Relaxed structures from a DFT study of these cases:
- H in place of one Sc atom 0.2 Å below the Al/Sc-terminated Al3Sc(111) surface; H sits at the side of the vacancy
- H in place of one Sc atom 2.6 Å below the Al/Sc-terminated Al3Sc(111) surface; H sits at the side of the vacancy
- H in place of one Sc atom 4.9 Å below the Al/Sc-terminated Al3Sc(111) surface; H sits at the side of the vacancy

They can include metastable forms, forms that only their symmetry keeps from distorting, and reference structures, such as a clean host or a free molecule. Many lattices were held, and may come from another functional. Learned potentials proposed many of the starting structures, and made any amorphous part.

A slab (54 Al, 1 H and 17 Sc atoms), relaxed in rev-vdW-DF2 with the first 24 atoms held:
72
Lattice="10.0212 0 0 -5.0106 8.6786 0 0 0 25.3" pbc="T T F"
Sc 3.34 0 5.5
Al 8.351 0 5.5
Al 0.835 1.446 5.5
Al 5.846 1.446 5.5
Sc -1.67 2.893 5.5
Al 3.34 2.893 5.5
Al 0.835 4.339 5.5
Al 5.846 4.339 5.5
Al -1.67 5.786 5.5
Sc 3.34 5.786 5.5
Al -4.176 7.232 5.5
Al 0.835 7.232 5.5
Al 1.67 0 7.862
Sc 6.681 0 7.862
Al -0.835 1.446 7.862
Al 4.176 1.446 7.862
Sc 1.67 2.893 7.862
Al 6.681 2.893 7.862
Al -0.835 4.339 7.862
Al 4.175 4.339 7.862
Sc -3.34 5.786 7.862
Al 1.67 5.786 7.862
Al -0.835 7.232 7.862
Al 4.175 7.232 7.862
Sc 0.002 0.005 10.238
Al 5.016 0.006 10.242
Al 2.504 1.454 10.244
Al 7.515 1.451 10.238
Al 0.002 2.894 10.242
Sc 5.009 2.898 10.248
Al -2.506 4.344 10.242
Al 2.506 4.341 10.238
Sc -0.001 5.788 10.241
Al 5.015 5.787 10.239
Al -2.504 7.234 10.238
Al 2.503 7.24 10.236
Sc 3.349 0.012 12.631
Al 8.348 0.006 12.588
Al 0.839 1.442 12.605
Al 5.843 1.457 12.617
Al 3.336 2.901 12.616
Sc 8.343 2.896 12.638
Al 0.833 4.345 12.6
Al 5.84 4.346 12.622
Al -1.668 5.785 12.601
Sc 3.34 5.791 12.618
Al -4.178 7.238 12.597
Al 0.83 7.238 12.599
Sc 1.645 2.895 14.934
Sc -3.319 5.819 14.924
Sc 1.686 8.656 14.915
Al 1.697 0.016 15.007
Al 9.164 1.457 14.989
Al -0.858 4.328 15.01
Al 1.702 5.78 15.004
Al 4.174 7.207 15.002
Al -0.833 7.264 14.992
Al 4.189 4.317 15.102
Al 4.202 1.484 15.161
Al 6.645 2.888 15.162
Sc 9.991 0.007 17.283
Sc 0.009 5.806 17.297
Al 5.007 0.024 17.44
Al 2.463 1.399 17.364
Al -2.451 4.358 17.378
Al 2.524 4.397 17.398
Al 4.967 5.811 17.383
Al 2.515 7.221 17.447
Al 7.504 1.47 17.477
Al -0.017 2.899 17.521
Al -2.5 7.256 17.536
H 5.954 1.251 18.357

A slab (54 Al, 1 H and 17 Sc atoms), relaxed in rev-vdW-DF2 with the first 24 atoms held:
72
Lattice="10.0212 0 0 -5.0106 8.6786 0 0 0 25.3" pbc="T T F"
Sc 3.34 0 5.5
Al 8.351 0 5.5
Al 0.835 1.446 5.5
Al 5.846 1.446 5.5
Sc -1.67 2.893 5.5
Al 3.34 2.893 5.5
Al 0.835 4.339 5.5
Al 5.846 4.339 5.5
Al -1.67 5.786 5.5
Sc 3.34 5.786 5.5
Al -4.176 7.232 5.5
Al 0.835 7.232 5.5
Al 1.67 0 7.862
Sc 6.681 0 7.862
Al -0.835 1.446 7.862
Al 4.176 1.446 7.862
Sc 1.67 2.893 7.862
Al 6.681 2.893 7.862
Al -0.835 4.339 7.862
Al 4.175 4.339 7.862
Sc -3.34 5.786 7.862
Al 1.67 5.786 7.862
Al -0.835 7.232 7.862
Al 4.175 7.232 7.862
Sc 0.002 0.002 10.24
Al 5.02 0.004 10.24
Al 7.518 1.448 10.239
Al 2.504 1.457 10.24
Al 0.006 2.895 10.242
Sc 5.013 2.897 10.249
Al -2.506 4.341 10.241
Al 2.506 4.342 10.239
Sc 0.002 5.788 10.24
Al 5.013 5.786 10.242
Al -2.504 7.233 10.234
Al 2.504 7.238 10.242
Sc 3.343 0.005 12.609
Al 8.349 0.008 12.602
Al 0.843 1.443 12.609
Al 5.848 1.452 12.615
Sc -1.67 2.894 12.63
Al 3.344 2.898 12.616
Al 0.843 4.341 12.602
Al 5.848 4.342 12.619
Al -1.664 5.782 12.601
Sc 3.341 5.787 12.63
Al 0.828 7.238 12.609
Al 5.84 7.235 12.601
Sc -3.33 5.803 14.924
Sc 6.684 0.007 14.952
Al -0.833 1.469 15.005
Al 4.19 1.471 15.046
Sc 1.675 2.899 14.953
Al -0.849 4.319 15.013
Al 1.689 5.8 15.005
Al 4.164 7.21 15.013
Al -0.857 7.267 14.993
Al -3.3 8.677 14.994
Al 6.65 2.9 15.129
Al 4.197 4.316 15.128
Sc 0.022 0.006 17.29
Sc -0.006 5.808 17.29
Al 2.483 1.419 17.393
Al 7.612 1.494 17.4
Al -2.463 4.319 17.396
Al 2.499 4.447 17.399
Al 4.973 5.811 17.395
Al -0.011 8.646 17.393
Al 0.026 2.92 17.534
Al -2.516 7.213 17.508
Al 2.516 7.268 17.535
H 4.08 1.281 18.188

A slab (54 Al, 1 H and 17 Sc atoms), relaxed in rev-vdW-DF2 with the first 24 atoms held:
72
Lattice="10.0212 0 0 -5.0106 8.6786 0 0 0 25.3" pbc="T T F"
Sc 3.34 0 5.5
Al 8.351 0 5.5
Al 0.835 1.446 5.5
Al 5.846 1.446 5.5
Sc -1.67 2.893 5.5
Al 3.34 2.893 5.5
Al 0.835 4.339 5.5
Al 5.846 4.339 5.5
Al -1.67 5.786 5.5
Sc 3.34 5.786 5.5
Al -4.176 7.232 5.5
Al 0.835 7.232 5.5
Al 1.67 0 7.862
Sc 6.681 0 7.862
Al -0.835 1.446 7.862
Al 4.176 1.446 7.862
Sc 1.67 2.893 7.862
Al 6.681 2.893 7.862
Al -0.835 4.339 7.862
Al 4.175 4.339 7.862
Sc -3.34 5.786 7.862
Al 1.67 5.786 7.862
Al -0.835 7.232 7.862
Al 4.175 7.232 7.862
Sc 0.001 0.002 10.229
Al 2.501 1.449 10.242
Al 7.51 1.445 10.237
Al 0.005 2.895 10.238
Sc 5.009 2.89 10.235
Al 2.507 4.333 10.239
Al 7.51 4.343 10.249
Sc 0.002 5.787 10.234
Al 5.016 5.783 10.249
Al 2.506 7.236 10.24
Al 0.006 8.675 10.241
Al -2.508 7.228 10.252
Sc 3.356 0.012 12.609
Al 0.829 1.433 12.605
Al 5.849 1.457 12.619
Al 3.355 2.895 12.621
Sc 8.355 2.88 12.606
Al 0.82 4.339 12.611
Sc 3.325 5.777 12.613
Al 0.823 7.219 12.621
Al 5.863 7.196 12.648
Al 3.35 8.674 12.6
Al 5.865 4.371 12.675
Al -1.713 5.781 12.671
Sc 1.675 8.668 14.95
Al 4.171 1.396 15.018
Al 9.151 1.495 14.996
Sc 1.667 2.873 14.956
Al 6.691 2.962 15.001
Al -0.921 4.362 15.01
Al 4.23 4.364 15.012
Al 1.694 5.76 15.012
Al -0.9 7.193 15.016
Al 4.138 7.15 14.963
Al -3.266 8.668 14.957
H 5.765 7.338 15.885
Sc 5.021 8.648 17.198
Sc 5.003 2.836 17.297
Sc 0.04 5.756 17.298
Al 7.509 4.335 17.418
Al 2.517 1.387 17.463
Al 7.528 1.435 17.497
Al -0.014 2.874 17.466
Al 2.522 4.305 17.507
Al 5.01 5.728 17.508
Al -2.456 7.209 17.539
Al 2.54 7.192 17.465
Al 0.012 8.642 17.493

A slab (54 Al, 1 H and 17 Sc atoms), relaxed in rev-vdW-DF2 with the first 24 atoms held:
72
Lattice="10.0212 0 0 -5.0106 8.6786 0 0 0 25.3" pbc="T T F"
Sc 3.34 0 5.5
Al 8.351 0 5.5
Al 0.835 1.446 5.5
Al 5.846 1.446 5.5
Sc -1.67 2.893 5.5
Al 3.34 2.893 5.5
Al 0.835 4.339 5.5
Al 5.846 4.339 5.5
Al -1.67 5.786 5.5
Sc 3.34 5.786 5.5
Al -4.176 7.232 5.5
Al 0.835 7.232 5.5
Al 1.67 0 7.862
Sc 6.681 0 7.862
Al -0.835 1.446 7.862
Al 4.176 1.446 7.862
Sc 1.67 2.893 7.862
Al 6.681 2.893 7.862
Al -0.835 4.339 7.862
Al 4.175 4.339 7.862
Sc -3.34 5.786 7.862
Al 1.67 5.786 7.862
Al -0.835 7.232 7.862
Al 4.175 7.232 7.862
Sc -0.002 0.008 10.229
Al 7.508 1.444 10.238
Al 2.5 1.453 10.24
Al 0.004 2.898 10.241
Sc 5.007 2.889 10.233
Al -2.507 4.341 10.243
Al 2.507 4.338 10.243
Sc -0.003 5.787 10.232
Al -2.503 7.233 10.242
Al 2.507 7.235 10.246
Al 0.005 8.674 10.243
Al 5.015 5.785 10.254
Sc 3.351 0.019 12.605
Al 0.831 1.436 12.618
Al 5.841 1.45 12.619
Al 3.351 2.893 12.619
Sc 8.354 2.875 12.613
Al 0.818 4.346 12.608
Al 5.886 4.335 12.623
Sc 3.35 5.78 12.649
Al -4.137 7.235 12.612
Al 0.82 7.219 12.616
Al 3.348 8.669 12.612
Al -1.723 5.783 12.669
H 4.83 5.76 14.016
Sc 1.658 2.886 14.94
Sc 1.657 8.671 14.943
Al 4.13 1.36 15.032
Al 9.146 1.51 15.023
Al 6.667 2.962 14.992
Al 4.171 4.303 15.044
Al -0.923 4.366 15.015
Al 1.681 5.778 15.028
Al -0.915 7.19 15.005
Al 4.181 7.246 15.046
Al -3.353 8.591 14.993
Sc 9.996 0.021 17.293
Sc 4.984 2.851 17.294
Sc 0.009 5.777 17.306
Al 7.489 4.354 17.396
Al 5.01 5.778 17.416
Al -2.519 7.218 17.428
Al 2.492 1.425 17.488
Al 7.505 1.453 17.503
Al -0.03 2.901 17.476
Al 2.501 4.335 17.514
Al 2.499 7.219 17.492
Al -0.028 8.654 17.482

A slab (54 Al, 1 H and 17 Sc atoms), relaxed in rev-vdW-DF2 with the first 24 atoms held:
72
Lattice="10.0212 0 0 -5.0106 8.6786 0 0 0 25.3" pbc="T T F"
Sc 3.34 0 5.5
Al 8.351 0 5.5
Al 0.835 1.446 5.5
Al 5.846 1.446 5.5
Sc -1.67 2.893 5.5
Al 3.34 2.893 5.5
Al 0.835 4.339 5.5
Al 5.846 4.339 5.5
Al -1.67 5.786 5.5
Sc 3.34 5.786 5.5
Al -4.176 7.232 5.5
Al 0.835 7.232 5.5
Al 1.67 0 7.862
Sc 6.681 0 7.862
Al -0.835 1.446 7.862
Al 4.176 1.446 7.862
Sc 1.67 2.893 7.862
Al 6.681 2.893 7.862
Al -0.835 4.339 7.862
Al 4.175 4.339 7.862
Sc -3.34 5.786 7.862
Al 1.67 5.786 7.862
Al -0.835 7.232 7.862
Al 4.175 7.232 7.862
Sc 0 0.002 10.23
Al 7.51 1.446 10.236
Al 2.501 1.451 10.242
Al 0.004 2.895 10.239
Sc 5.01 2.893 10.24
Al 2.508 4.333 10.236
Sc 0.002 5.786 10.23
Al -2.506 7.231 10.247
Al 2.505 7.236 10.238
Al 0.006 8.677 10.241
Al -2.509 4.345 10.252
Al 5.017 5.785 10.251
Sc 3.353 0.023 12.608
Al 0.828 1.425 12.616
Al 5.847 1.455 12.616
Al 3.347 2.898 12.618
Sc 8.353 2.874 12.608
Al 0.82 4.337 12.606
Sc 3.322 5.778 12.608
Al 0.82 7.215 12.615
Al 3.345 8.665 12.606
Al 5.864 4.371 12.682
Al -1.718 5.784 12.654
Al 5.868 7.19 12.653
Sc 1.66 2.877 14.941
Sc 1.66 8.663 14.939
Al 4.147 1.397 15.02
Al 9.147 1.483 15.013
Al 6.688 2.959 15.011
Al -0.904 4.366 14.964
Al 4.23 4.379 15.01
Al 1.719 5.773 15.012
Al -0.908 7.192 14.982
Al 4.232 7.186 14.964
Al -3.339 8.596 14.983
Sc 4.991 2.857 17.307
Sc 0.002 5.746 17.271
Al -2.553 7.15 17.339
Sc 4.975 8.661 17.268
Al -2.441 4.27 17.367
Al 4.917 5.807 17.368
Al 2.487 1.38 17.476
Al 7.504 1.412 17.498
Al -0.005 2.847 17.488
Al 2.482 4.313 17.492
Al 2.466 7.208 17.49
Al -0.048 8.629 17.469
H 5.903 4.44 18.189

A slab (54 Al, 1 H and 17 Sc atoms), relaxed in rev-vdW-DF2 with the first 24 atoms held:
72
Lattice="10.0212 0 0 -5.0106 8.6786 0 0 0 25.3" pbc="T T F"
Sc 3.34 0 5.5
Al 8.351 0 5.5
Al 0.835 1.446 5.5
Al 5.846 1.446 5.5
Sc -1.67 2.893 5.5
Al 3.34 2.893 5.5
Al 0.835 4.339 5.5
Al 5.846 4.339 5.5
Al -1.67 5.786 5.5
Sc 3.34 5.786 5.5
Al -4.176 7.232 5.5
Al 0.835 7.232 5.5
Al 1.67 0 7.862
Sc 6.681 0 7.862
Al -0.835 1.446 7.862
Al 4.176 1.446 7.862
Sc 1.67 2.893 7.862
Al 6.681 2.893 7.862
Al -0.835 4.339 7.862
Al 4.175 4.339 7.862
Sc -3.34 5.786 7.862
Al 1.67 5.786 7.862
Al -0.835 7.232 7.862
Al 4.175 7.232 7.862
Sc 10.005 -0.001 10.228
Al 7.509 1.45 10.239
Al 0 2.882 10.241
Sc 5.021 2.913 10.224
Al 2.513 4.323 10.243
Al -2.502 4.352 10.24
Sc 0.007 5.769 10.227
Al 5.015 5.793 10.241
Al 2.499 7.229 10.24
Al 4.958 0.001 10.295
Al 2.526 1.409 10.294
Al -2.485 7.268 10.295
Al 0.902 1.401 12.597
Al 5.825 1.433 12.552
Al 3.341 2.808 12.604
Sc -1.667 2.896 12.608
Al 0.827 4.335 12.596
Al 5.838 4.333 12.596
Sc 3.341 5.774 12.612
Al -1.668 5.861 12.607
Al 0.804 7.236 12.556
Al -4.118 7.267 12.599
Al 3.341 8.673 12.599
H -0.259 8.67 14.128
Sc 1.643 2.902 14.922
Sc 6.645 5.752 14.925
Sc 1.609 8.667 14.904
Al 4.097 1.471 15.018
Al 9.151 1.451 15.008
Al 6.679 2.873 14.987
Al -0.874 4.281 15.022
Al 4.139 4.371 15.004
Al 1.668 5.785 14.996
Al -0.909 7.179 15.012
Al 4.134 7.202 15.018
Al -3.333 8.666 14.956
Sc 5.004 2.887 17.288
Sc -0.005 5.773 17.3
Sc 4.985 8.668 17.305
Al 2.492 1.428 17.463
Al 7.504 1.441 17.52
Al -0.031 2.874 17.48
Al 2.512 4.346 17.506
Al 7.517 4.316 17.475
Al 4.978 5.789 17.477
Al -2.518 7.234 17.504
Al 2.495 7.223 17.485
Al -0.026 8.67 17.512
